Relaxed structures from a DFT study of the gas-phase ligand exchange MoF6 + BCl3 → MoClF5 + BCl2F

They can include metastable forms and fragments. Learned potentials proposed many of the starting structures.

An intermediate (1 B, 3 Cl, 6 F and 1 Mo atoms, singlet), relaxed in ωB97X-D3(BJ):
11
pbc="F F F"
Mo 0.052 1.203 0.006
F -1.678 1.515 -0.435
F -0.989 -0.761 -0.192
F 0.238 0.856 -1.76
F -0.14 2.927 0.553
F -0.247 0.71 1.713
F 1.746 1.865 -0.118
Cl -0.446 -2.746 1.522
B -0.115 -1.908 -0.005
Cl 1.547 -0.79 0.202
Cl 0.031 -2.871 -1.486
